Relaxed point defects in AlIn4As3Se3 (Pmm2)

Each is one defect in a periodic cell, named by the atoms that it adds and removes. Nearby atoms may have rearranged, and its site needn't be the most stable one. Unless it was free, the lattice is the bulk crystal's, which may come from another functional.

Al in place of one Se atom (Al6As15In20Se14, charge +4, atomic moments summing to 0.5 μB), loosely relaxed in r2SCAN:
55
Lattice="8.3545 0 -5.9408 0 12.4955 0 4.1773 0 11.8816" pbc="T T T"
In 8.16 4.096 -5.745
In 8.126 8.37 -5.691
Se 6.223 4.338 -4.013
Se 6.161 8.147 -3.996
In 6.241 1.944 -2.877
In 6.201 10.531 -2.85
Se 3.533 6.271 -1.45
As 4.119 2.016 -1.345
As 8.336 2.042 -1.345
As 4.088 10.437 -1.303
As 8.277 10.46 -1.287
In 8.608 4.51 -0.344
In 4.284 4.3 -0.045
In 8.345 8.073 -0.036
Al 4.13 12.486 0.043
Al 8.356 0.022 0.052
In 4.171 8.184 0.086
As 6.246 0.032 1.328
As 10.487 0.023 1.302
As 2.033 12.438 1.342
Se 6.453 4.495 1.426
Se 10.471 4.401 1.615
Se 2.036 4.316 1.701
Se 6.229 8.064 1.707
Se 10.45 8.145 1.685
Se 1.889 8.004 1.884
In 6.31 2.202 2.815
In 10.427 2.092 2.907
In 6.241 10.418 2.899
In 10.438 10.458 2.939
In 2.03 1.944 3.028
In 1.971 10.459 3.082
Al 1.755 6.017 3.62
As 4.23 2.042 4.436
Se 4.055 6.257 4.368
As 8.341 2.054 4.492
As 4.163 10.5 4.494
As 8.33 10.481 4.501
Se 9.229 6.254 4.596
Se 11.644 6.251 4.616
Al 4.214 0.035 5.886
Al 8.316 0.015 5.908
Al 12.498 12.484 5.937
In 4.18 4.137 5.982
In 4.115 8.38 5.998
In 8.46 4.101 6.113
In 8.426 8.416 6.108
As 6.253 0 7.284
As 10.397 12.482 7.258
Se 6.281 4.429 7.567
Se 6.24 8.076 7.555
In 6.266 2.101 8.893
In 6.252 10.391 8.905
As 4.149 2.038 10.468
As 4.153 10.427 10.507

In in place of one Se atom (Al5As15In21Se14, charge +1), relaxed in r2SCAN:
55
Lattice="8.3545 0 -5.9408 0 12.4955 0 4.1773 0 11.8816" pbc="T T T"
Al 8.333 12.492 -5.923
Se 6.234 4.367 -4.244
Se 6.241 8.119 -4.239
In 6.191 2.045 -2.993
In 6.187 10.446 -2.996
In 9.623 6.271 -1.614
As 8.288 1.92 -1.452
Se 4.394 6.242 -1.514
As 8.283 10.6 -1.453
As 4.132 2.037 -1.373
As 4.132 10.447 -1.367
In 8.457 4.157 -0.142
In 8.458 8.371 -0.135
Al 8.313 0.013 0.013
Al 4.169 12.492 -0.017
In 4.202 4.266 0.06
In 4.203 8.214 0.064
As 6.233 0.002 1.348
As 10.426 0.007 1.315
As 2.087 12.49 1.314
Se 6.361 4.365 1.585
Se 6.367 8.137 1.59
Se 2.046 4.368 1.73
Se 2.039 8.121 1.738
Se 10.42 4.32 1.753
Se 10.419 8.18 1.761
In 6.267 2.108 2.931
In 6.269 10.394 2.939
In 2.05 2.024 2.982
In 10.417 2.029 3.005
In 2.052 10.465 2.989
In 10.411 10.476 3.002
Se 8.108 6.24 4.422
As 4.168 2.037 4.527
Se 3.958 6.251 4.521
As 4.168 10.449 4.536
As 8.312 2.028 4.559
As 8.315 10.453 4.569
Al 4.163 12.494 5.91
Al 8.301 12.492 5.918
In 8.319 4.255 5.981
In 12.479 4.257 5.974
In 8.322 8.218 5.988
In 12.475 8.23 5.969
In 4.141 4.149 6.103
In 4.15 8.338 6.118
As 10.385 12.494 7.24
As 6.229 12.492 7.279
Se 6.247 4.363 7.668
Se 6.254 8.123 7.681
In 6.223 2.054 8.93
In 6.224 10.438 8.934
Se 4.254 6.242 10.355
As 4.151 2.017 10.525
As 4.145 10.473 10.523

In in place of one Se atom (Al5As15In21Se14, charge +3), relaxed in r2SCAN:
55
Lattice="8.3545 0 -5.9408 0 12.4955 0 4.1773 0 11.8816" pbc="T T T"
Se 6.342 4.342 -4.24
Se 6.362 8.108 -4.206
In 6.272 2.008 -2.967
In 6.262 10.46 -2.971
In 6.887 6.184 -2.075
Se 4.243 6.231 -1.504
As 8.392 10.514 -1.459
As 4.176 2.016 -1.412
As 8.389 2.001 -1.44
As 4.177 10.457 -1.404
Al 8.391 0.007 0.04
In 0.099 4.255 -0.009
In 0.104 8.218 0.003
Al 4.206 12.488 -0.017
In 8.331 4.148 0.066
In 4.182 4.152 0.113
In 4.19 8.314 0.107
In 8.369 8.486 0.183
As 2.11 0.001 1.3
As 10.476 0.002 1.346
As 6.29 12.484 1.336
Se 2.107 4.379 1.722
Se 6.28 4.391 1.706
Se 10.403 4.419 1.655
Se 2.119 8.108 1.726
Se 6.283 8.086 1.722
Se 10.445 8.091 1.705
In 2.154 2.049 2.945
In 2.17 10.441 2.938
In 6.293 2.046 2.997
In 10.432 2.098 2.956
In 6.301 10.439 3.017
In 10.453 10.425 2.988
Se 3.899 6.245 4.391
Se 8.521 6.24 4.415
As 4.198 2.033 4.562
As 8.378 2.041 4.575
As 8.391 10.434 4.595
As 4.2 10.45 4.572
Al 4.203 -0.001 5.929
Al 8.366 12.49 5.931
In 4.172 4.273 5.96
In 8.282 4.28 5.976
In 4.188 8.207 5.966
In 8.307 8.188 5.994
As 10.466 12.483 7.243
As 6.286 12.49 7.263
Se 6.245 4.389 7.64
Se 6.256 8.089 7.646
In 6.255 2.063 8.881
In 6.261 10.417 8.879
Se 4.424 6.242 10.314
As 4.177 2.034 10.471
As 4.195 10.447 10.49
Al 4.2 12.491 11.844

In in place of one Se atom (Al5As15In21Se14, charge +5), relaxed in r2SCAN:
55
Lattice="8.3545 0 -5.9408 0 12.4955 0 4.1773 0 11.8816" pbc="T T T"
In 8.155 4.097 -5.759
In 8.143 8.39 -5.753
Se 6.222 4.359 -4.027
Se 6.214 8.132 -4.019
In 6.185 1.973 -2.916
In 6.162 10.523 -2.923
Se 3.701 6.239 -1.52
As 8.336 1.977 -1.435
As 8.316 10.535 -1.445
As 4.114 2.023 -1.34
As 4.105 10.452 -1.331
In 4.204 4.286 -0.003
In 4.188 8.189 0.008
Al 4.149 12.49 0.023
Al 8.361 0.005 0.055
In 8.407 4.102 0.063
In 8.374 8.458 0.117
As 6.257 -0.001 1.327
As 2.047 12.492 1.305
As 10.476 12.492 1.299
Se 10.476 4.386 1.645
Se 6.311 4.453 1.619
Se 10.464 8.115 1.649
Se 1.985 4.373 1.701
Se 6.284 8.039 1.652
Se 1.961 8.107 1.725
In 10.436 2.047 2.932
In 6.269 2.1 2.912
In 6.261 10.404 2.926
In 2.074 2.016 2.961
In 10.435 10.45 2.952
In 2.063 10.474 2.965
In 1.456 6.22 3.876
Se 4.126 6.251 4.362
As 4.184 2.029 4.485
As 8.349 2.039 4.506
As 8.344 10.446 4.522
As 4.172 10.476 4.492
Se 9.214 6.244 4.577
Se 11.627 6.247 4.588
Al 4.205 0.007 5.894
Al 8.324 0 5.904
Al 12.505 12.493 5.908
In 4.214 4.17 5.971
In 4.196 8.332 5.968
In 8.454 4.104 6.108
In 8.438 8.37 6.121
As 10.41 0.002 7.236
As 6.258 12.494 7.268
Se 6.287 4.429 7.581
Se 6.261 8.065 7.589
In 6.271 2.096 8.881
In 6.265 10.4 8.883
As 4.161 2.045 10.454
As 4.165 10.445 10.469

In in place of one Se atom (Al5As15In21Se14, charge -1), relaxed in r2SCAN:
55
Lattice="8.3545 0 -5.9408 0 12.4955 0 4.1773 0 11.8816" pbc="T T T"
In 8.357 8.249 -5.922
Se 6.273 4.316 -4.276
Se 6.25 8.185 -4.288
In 6.34 2.028 -2.921
In 6.326 10.468 -2.931
In 8.506 6.243 -2.443
Se 4.659 6.249 -1.472
As 4.191 2.036 -1.402
As 4.184 10.466 -1.403
As 8.366 2.093 -1.294
As 8.348 10.397 -1.296
Al 8.357 12.493 -0.085
Al 4.181 0.002 -0.016
In 0.013 4.226 0.015
In 8.371 4.594 -0.009
In 8.359 7.901 -0.016
Al 0.034 12.488 0.016
In 4.301 4.237 0.075
In 4.296 8.261 0.073
As 6.269 0.004 1.313
As 10.425 -0.001 1.328
As 2.111 12.49 1.35
Se 2.128 4.3 1.63
Se 2.124 8.186 1.628
Se 6.254 4.348 1.809
Se 10.464 4.336 1.827
Se 6.258 8.161 1.799
Se 10.451 8.16 1.815
In 2.05 2.035 3.026
In 6.253 2.046 2.974
In 10.429 2.034 2.982
In 2.039 10.449 3.027
In 6.242 10.459 2.976
In 10.425 10.457 2.979
Se 8.203 6.248 4.426
Se 3.635 6.242 4.507
As 4.17 2.021 4.578
As 8.342 2.009 4.569
As 4.161 10.466 4.58
As 8.336 10.499 4.565
Al 8.36 0.005 5.957
In 4.079 4.23 6.043
In 8.332 4.245 5.974
In 4.077 8.254 6.044
In 8.314 8.26 5.963
Al 4.163 12.492 5.953
As 6.265 -0.001 7.288
As 10.463 0.007 7.27
Se 6.242 4.371 7.614
Se 6.237 8.125 7.619
In 6.267 2.079 8.911
In 6.256 10.417 8.917
Se 4.245 6.24 10.364
As 4.183 1.996 10.497
As 4.172 10.482 10.503

In in place of one Se atom (Al5As15In21Se14, charge -3), relaxed in r2SCAN:
55
Lattice="8.3545 0 -5.9408 0 12.4955 0 4.1773 0 11.8816" pbc="T T T"
Se 6.157 4.321 -4.296
Se 6.313 8.164 -4.276
In 6.295 10.464 -2.993
In 6.197 2.082 -2.943
Se 8.547 6.069 -1.589
Se 4.558 6.332 -1.598
As 8.367 1.846 -1.472
As 8.369 10.347 -1.391
As 4.201 10.556 -1.405
As 4.173 2.192 -1.289
In 4.198 8.285 -0.063
Al 4.151 0.096 -0.026
In 8.385 4.017 -0.02
In 8.304 8.076 0.028
Al 8.321 12.396 -0.037
In 0.246 4.514 0.25
In 4.018 4.542 0.248
As 2.087 0.079 1.325
As 6.247 12.439 1.324
As 10.429 12.461 1.296
Se 10.476 4.251 1.618
Se 2.077 8.173 1.581
Se 6.438 4.285 1.676
Se 6.182 8.129 1.701
Se 10.417 8.102 1.669
In 2.14 5.135 2.303
In 2.071 2.365 2.775
In 10.433 10.408 2.937
In 2.099 10.48 2.922
In 6.257 2.022 2.955
In 10.508 2.005 2.999
In 6.227 10.402 2.999
Se 4.108 6.11 4.39
Se 8.167 6.225 4.432
As 4.135 1.856 4.488
As 8.358 1.971 4.524
As 4.153 10.353 4.6
As 8.351 10.423 4.559
In 4.192 4.04 5.926
Al 4.202 12.408 5.937
Al 8.371 12.465 5.928
In 8.325 4.195 5.967
In 4.212 8.097 6.03
In 8.375 8.191 6.012
As 10.46 0.018 7.242
As 6.287 12.491 7.289
Se 6.213 4.281 7.601
Se 6.332 8.108 7.703
In 6.288 10.429 8.911
In 6.272 2.037 9.007
Se 3.924 6.301 10.253
As 4.173 10.538 10.459
As 4.18 2.181 10.571
Al 4.205 0.09 11.834
In 4.147 8.262 11.797

In in place of one Se atom (Al5As15In21Se14, charge +2, atomic moments summing to 0.5 μB), relaxed in r2SCAN:
55
Lattice="8.3545 0 -5.9408 0 12.4955 0 4.1773 0 11.8816" pbc="T T T"
Se 6.357 4.377 -4.199
Se 6.364 8.102 -4.185
In 6.3 2.016 -2.972
In 6.3 10.467 -2.965
In 6.989 6.246 -1.869
Se 4.323 6.241 -1.463
As 8.402 1.95 -1.443
As 4.193 2.023 -1.416
As 4.192 10.451 -1.41
As 8.399 10.543 -1.435
In 8.29 4.173 -0.057
Al 8.395 -0.001 0.037
In 0.084 4.256 0.013
In 0.083 8.227 0.013
In 8.288 8.319 -0.041
Al 4.216 12.487 -0.029
In 4.206 4.147 0.136
In 4.204 8.329 0.147
As 2.113 12.491 1.274
As 6.291 12.492 1.34
As 10.473 0.004 1.357
Se 10.363 4.397 1.609
Se 10.369 8.104 1.621
Se 2.112 4.365 1.725
Se 6.29 4.365 1.723
Se 2.104 8.125 1.731
Se 6.282 8.121 1.741
In 2.149 2.026 2.944
In 10.423 2.113 2.945
In 10.425 10.39 2.948
In 6.292 2.048 3.003
In 6.295 10.44 3.009
In 2.147 10.464 2.95
Se 3.935 6.245 4.389
Se 8.527 6.24 4.436
As 4.195 2.027 4.566
As 8.381 2.046 4.584
As 8.385 10.437 4.593
As 4.196 10.463 4.57
Al 4.195 0 5.939
Al 8.368 12.49 5.93
In 4.153 4.271 5.963
In 8.317 4.279 6.006
In 4.15 8.219 5.967
In 8.321 8.198 6.009
As 10.463 12.487 7.237
As 6.287 12.49 7.27
Se 6.242 4.383 7.637
Se 6.242 8.101 7.636
In 6.26 2.067 8.892
In 6.263 10.416 8.892
Se 4.442 6.242 10.335
As 4.168 2.043 10.469
As 4.17 10.442 10.471
Al 4.191 12.489 11.829

In in place of one Se atom (Al5As15In21Se14, charge +4, atomic moments summing to 0.5 μB), relaxed in r2SCAN:
55
Lattice="8.3545 0 -5.9408 0 12.4955 0 4.1773 0 11.8816" pbc="T T T"
In 8.189 4.099 -5.741
In 8.181 8.397 -5.74
Se 6.231 4.343 -4.026
Se 6.227 8.152 -4.021
In 6.198 1.957 -2.906
In 6.185 10.542 -2.911
In 9.723 6.249 -1.872
Se 3.639 6.24 -1.49
As 8.327 1.931 -1.42
As 8.308 10.563 -1.415
As 4.114 2.029 -1.343
As 4.109 10.45 -1.336
In 8.448 4.164 -0.083
In 8.431 8.322 -0.082
In 4.186 4.286 0.024
In 4.182 8.192 0.031
Al 4.151 12.49 0.016
Al 8.356 0 0.06
As 6.251 -0.001 1.334
As 10.481 -0.001 1.299
As 2.058 12.492 1.308
Se 6.34 4.443 1.563
Se 6.33 8.047 1.582
Se 1.982 4.39 1.744
Se 10.465 4.354 1.661
Se 10.455 8.147 1.665
Se 1.967 8.102 1.755
In 10.441 2.045 2.936
In 6.266 2.127 2.882
In 6.258 10.368 2.888
In 10.432 10.452 2.944
In 2.051 2.013 2.974
In 2.036 10.481 2.983
Se 4.049 6.255 4.405
As 4.187 2.033 4.476
As 8.34 2.036 4.496
As 4.176 10.467 4.481
As 8.332 10.452 4.507
Se 9.243 6.247 4.586
Se 11.658 6.25 4.605
Al 4.202 0.004 5.877
Al 8.314 0 5.895
Al 12.515 0.001 5.918
In 4.185 4.157 5.991
In 4.173 8.347 6.002
In 8.47 4.096 6.105
In 8.455 8.388 6.116
As 10.401 0.003 7.222
As 6.251 0 7.264
Se 6.294 4.42 7.567
Se 6.276 8.076 7.583
In 6.269 2.093 8.883
In 6.263 10.406 8.891
As 4.165 2.045 10.466
As 4.158 10.455 10.472

In in place of one As atom (Al5As14In21Se15, charge -2), relaxed in r2SCAN:
55
Lattice="8.3545 0 -5.9408 0 12.4955 0 4.1773 0 11.8816" pbc="T T T"
Se 6.323 4.374 -4.302
Se 6.321 8.129 -4.296
In 6.318 2.089 -2.998
In 6.318 10.417 -2.996
Se 4.243 6.249 -1.526
Se 8.331 6.246 -1.505
As 4.249 2.048 -1.416
As 8.366 2.062 -1.357
As 4.248 10.454 -1.413
As 8.359 10.426 -1.345
Al 4.317 0.006 -0.031
In 0.058 4.271 -0.007
In 4.139 4.26 0.045
In 0.06 8.232 0.001
In 4.137 8.239 0.047
Al 8.404 12.494 -0.028
In 8.273 4.258 0.064
In 8.269 8.228 0.071
In 2.1 12.484 1.219
As 10.464 0.001 1.326
As 6.37 12.494 1.344
Se 6.202 4.361 1.741
Se 10.402 4.39 1.67
Se 2.077 4.468 1.698
Se 2.082 8.029 1.702
Se 6.198 8.13 1.746
Se 10.395 8.11 1.681
In 2.083 2.078 2.918
In 10.417 2.101 2.926
In 2.085 10.415 2.939
In 10.415 10.399 2.933
In 6.213 2.051 3
In 6.21 10.44 3.002
Se 8.34 6.248 4.437
As 8.342 2.03 4.545
Se 4.213 6.245 4.492
As 4.149 2.061 4.609
As 4.154 10.42 4.624
As 8.337 10.463 4.551
Al 8.312 0.001 5.93
Al 12.427 0.007 5.885
Al 4.182 12.493 5.928
In 4.222 4.248 6.049
In 8.377 4.246 5.992
In 8.372 8.246 6
In 4.218 8.231 6.063
As 6.246 0.002 7.279
As 10.369 0.005 7.251
Se 6.326 4.35 7.691
Se 6.323 8.143 7.704
In 6.29 2.038 8.955
In 6.287 10.461 8.958
Se 4.181 6.255 10.293
As 4.13 2.049 10.438
As 4.127 10.456 10.444

In in place of one As atom (Al5As14In21Se15, charge -1, atomic moments summing to 0.5 μB), relaxed in r2SCAN:
55
Lattice="8.3545 0 -5.9408 0 12.4955 0 4.1773 0 11.8816" pbc="T T T"
Se 6.315 4.382 -4.282
Se 6.308 8.113 -4.286
In 6.31 2.11 -2.968
In 6.291 10.388 -2.979
Se 4.258 6.249 -1.552
Se 8.377 6.239 -1.487
As 4.234 2.049 -1.402
As 8.374 2.074 -1.354
As 8.351 10.43 -1.356
As 4.221 10.455 -1.407
Al 4.372 0.002 -0.03
Al 8.434 0.006 -0.035
In 0.043 4.279 0.006
In 4.158 4.276 0.037
In 0.028 8.198 -0.014
In 4.157 8.229 0.025
In 8.311 4.262 0.095
In 8.301 8.225 0.077
In 2.153 0.019 1.262
As 6.407 0.004 1.344
As 10.481 12.494 1.337
Se 6.22 4.374 1.735
Se 10.441 4.366 1.709
Se 2.086 4.536 1.685
Se 2.078 7.989 1.664
Se 6.216 8.126 1.725
Se 10.42 8.123 1.694
In 2.049 2.192 2.893
In 2.016 10.315 2.889
In 6.24 2.065 2.987
In 10.444 2.073 2.972
In 6.233 10.433 2.978
In 10.417 10.411 2.958
Se 8.34 6.242 4.44
Se 4.22 6.248 4.47
As 4.128 10.452 4.535
As 8.348 2.034 4.56
As 4.144 2.059 4.555
As 8.334 10.455 4.563
Al 4.167 0.003 5.892
Al 8.299 12.494 5.925
In 4.207 4.249 6.025
In 8.37 4.252 6.008
In 8.358 8.232 6.008
In 4.188 8.254 6.013
Al 12.35 12.468 5.96
As 6.227 0.003 7.261
As 10.325 0.003 7.308
Se 6.298 4.341 7.685
Se 6.277 8.162 7.675
In 6.287 2.032 8.946
In 6.272 10.468 8.944
Se 4.175 6.231 10.273
As 4.172 2.01 10.515
As 4.143 10.46 10.49

Se in place of one As atom (Al10As29In40Se31, charge +1), relaxed in r2SCAN:
110
Lattice="8.3545 0 -11.8816 8.3545 12.4955 0 8.3545 -12.4955 5.9408" pbc="T T T"
As 10.431 -0.021 -10.564
Se 10.43 4.366 -10.171
Se 14.62 4.364 -10.173
Se 14.624 8.139 -10.189
In 10.55 2.06 -8.987
In 10.457 -2.079 -8.908
In 14.629 -2.062 -8.914
In 14.631 2.066 -8.915
In 14.613 10.419 -8.908
Se 12.538 -6.244 -7.474
Se 12.515 6.26 -7.473
Se 16.702 6.268 -7.475
As 8.358 -2.016 -7.341
As 12.54 -2.035 -7.328
As 16.714 -2.027 -7.329
As 12.536 2.045 -7.31
As 20.888 2.044 -7.326
Se 8.356 2.052 -7.335
As 16.709 2.051 -7.321
As 12.529 10.465 -7.33
Al 12.533 -0.007 -5.964
Al 16.705 0.008 -5.966
Al 20.874 0.004 -5.973
In 12.52 -8.218 -5.899
In 16.708 -8.225 -5.916
In 12.535 -4.268 -5.896
In 16.71 -4.259 -5.902
In 20.886 -4.265 -5.899
Al 8.353 -0.022 -5.94
In 12.557 4.293 -5.894
In 16.715 4.288 -5.897
In 12.532 8.236 -5.893
In 16.71 8.241 -5.894
In 8.355 4.395 -5.787
As 6.265 0.018 -4.619
As 10.44 0.017 -4.621
As 14.617 0.007 -4.617
As 18.795 0.006 -4.615
As 22.977 -0.02 -4.623
Se 14.634 -8.128 -4.232
Se 14.625 -4.35 -4.247
Se 18.797 -4.351 -4.248
Se 10.444 -4.345 -4.249
Se 6.249 4.347 -4.233
Se 10.462 4.347 -4.234
Se 14.629 4.369 -4.238
Se 18.802 4.369 -4.234
Se 10.439 8.138 -4.25
Se 14.622 8.15 -4.248
In 14.516 -10.434 -3.046
In 6.276 -2.058 -2.972
In 10.435 -2.058 -2.973
In 14.615 -2.057 -2.975
In 18.796 -2.058 -2.976
In 14.627 2.068 -2.971
In 18.789 2.07 -2.976
In 10.443 10.434 -2.975
In 6.27 2.054 -2.944
In 10.448 2.053 -2.946
Se 8.358 -6.245 -1.537
Se 12.543 -6.234 -1.537
Se 16.706 -6.249 -1.534
Se 8.351 6.248 -1.535
Se 12.531 6.249 -1.541
As 12.53 -10.448 -1.37
As 4.179 -2.03 -1.395
As 8.355 -2.026 -1.383
As 12.526 -2.022 -1.395
As 16.708 -2.024 -1.398
As 4.169 2.046 -1.38
As 8.359 2.045 -1.373
As 12.543 2.046 -1.382
As 16.713 2.044 -1.381
As 8.357 10.462 -1.388
In 8.346 -8.214 0.048
In 12.508 -8.198 0.044
In 8.355 -4.268 0.041
In 12.523 -4.253 0.041
In 16.707 -4.239 0.044
Al 4.181 0.002 -0.029
Al 8.354 0.004 -0.016
Al 12.53 0.006 -0.023
Al 16.707 0.005 -0.023
Al 20.883 -0.004 -0.024
In 4.189 4.283 0.047
In 12.532 4.281 0.049
In 8.357 8.227 0.04
In 12.541 8.227 0.035
In 8.359 4.281 0.055
As 6.26 0.002 1.327
As 10.443 0.006 1.327
As 14.619 0.002 1.324
As 18.798 0.003 1.323
Se 10.44 -8.127 1.703
Se 6.269 -4.351 1.693
Se 10.443 -4.35 1.696
Se 14.619 -4.353 1.687
Se 10.445 4.363 1.704
Se 14.618 4.368 1.704
Se 10.449 8.14 1.687
In 10.444 -10.428 2.962
In 10.446 -2.057 2.968
In 14.622 -2.06 2.966
In 10.44 2.067 2.971
In 14.613 2.069 2.96
Se 8.35 -6.242 4.405
Se 12.514 -6.245 4.405
As 8.353 -10.454 4.543
As 12.538 -2.035 4.553
Al 16.704 0.008 5.898

As in place of one Se atom (Al10As31In40Se29, charge -1), relaxed in r2SCAN:
110
Lattice="8.3545 0 -11.8816 8.3545 12.4955 0 8.3545 -12.4955 5.9408" pbc="T T T"
As 10.447 0.047 -10.541
Se 14.637 4.364 -10.188
Se 14.627 8.17 -10.178
As 10.456 4.602 -9.998
In 10.451 2.226 -8.996
In 10.448 -2.009 -8.914
In 14.623 -2.03 -8.905
In 14.607 2.098 -8.899
In 14.628 10.464 -8.91
Se 12.523 -6.235 -7.464
Se 16.713 6.266 -7.459
Se 12.559 6.263 -7.448
As 8.362 -2.016 -7.319
As 12.534 -2.018 -7.318
As 16.715 -2.008 -7.322
As 8.391 2.033 -7.332
As 12.512 2.034 -7.33
As 16.708 2.051 -7.321
As 20.89 2.056 -7.328
As 12.541 10.481 -7.318
Al 8.353 0.022 -5.958
Al 12.535 0.021 -5.958
Al 16.714 0.022 -5.953
Al 20.898 0.026 -5.957
In 12.556 -8.214 -5.881
In 12.544 -4.253 -5.893
In 16.716 -4.263 -5.919
In 20.898 -4.27 -5.917
In 8.362 4.255 -5.903
In 12.539 4.255 -5.898
In 16.712 4.281 -5.888
In 12.544 8.245 -5.881
In 16.72 8.25 -5.891
In 16.871 -8.164 -5.782
As 6.268 0.023 -4.603
As 10.445 0.012 -4.607
As 14.624 0.014 -4.605
As 18.807 0.027 -4.61
As 22.985 0.03 -4.608
Se 14.621 -8.128 -4.252
Se 18.809 -4.32 -4.259
Se 10.457 -4.328 -4.235
Se 14.635 -4.333 -4.242
Se 6.281 4.365 -4.241
Se 10.451 4.364 -4.238
Se 14.625 4.367 -4.233
Se 18.8 4.374 -4.243
Se 10.456 8.17 -4.229
Se 14.637 8.173 -4.229
In 14.649 -10.396 -2.96
In 6.268 -2.03 -2.955
In 10.45 -2.038 -2.954
In 14.638 -2.046 -2.962
In 18.811 -2.038 -2.972
In 10.447 2.076 -2.961
In 14.627 2.077 -2.96
In 18.812 2.087 -2.963
In 10.449 10.463 -2.957
In 6.25 2.082 -2.945
Se 8.361 -6.232 -1.516
Se 12.552 -6.23 -1.52
Se 16.727 -6.231 -1.513
Se 8.409 6.268 -1.517
Se 12.541 6.27 -1.519
As 12.548 -10.444 -1.382
As 4.182 -2.008 -1.372
As 8.36 -2.015 -1.371
As 12.546 -2.018 -1.377
As 16.727 -2.02 -1.377
As 4.183 2.095 -1.356
As 8.361 2.058 -1.383
As 12.538 2.056 -1.376
As 16.72 2.053 -1.38
As 8.361 10.487 -1.373
Al 12.533 -12.475 -0.01
Al 4.168 0.043 -0.023
Al 8.348 0.027 -0.012
Al 12.536 0.019 -0.012
Al 16.713 0.017 -0.013
In 8.368 -8.213 0.062
In 12.541 -8.215 0.056
In 12.54 -4.252 0.055
In 16.72 -4.253 0.059
In 8.361 -4.25 0.058
In 8.342 4.287 0.062
In 12.54 4.29 0.058
In 8.36 8.25 0.055
In 12.531 8.254 0.054
In 4.032 4.33 0.154
As 6.26 0.027 1.334
As 10.443 0.018 1.33
As 14.624 0.024 1.335
As 18.798 0.025 1.337
Se 10.456 -8.13 1.706
Se 6.268 -4.327 1.704
Se 10.452 -4.336 1.707
Se 14.629 -4.324 1.707
Se 10.454 4.367 1.702
Se 14.629 4.369 1.706
Se 10.448 8.175 1.712
In 10.449 -10.42 3.011
In 10.452 -2.04 2.981
In 14.629 -2.034 2.985
In 10.444 2.078 2.98
In 14.649 2.081 2.998
Se 8.301 -6.24 4.408
Se 12.654 -6.246 4.415
As 8.363 -10.399 4.586
As 12.539 -2.013 4.565
Al 8.37 -12.453 5.918
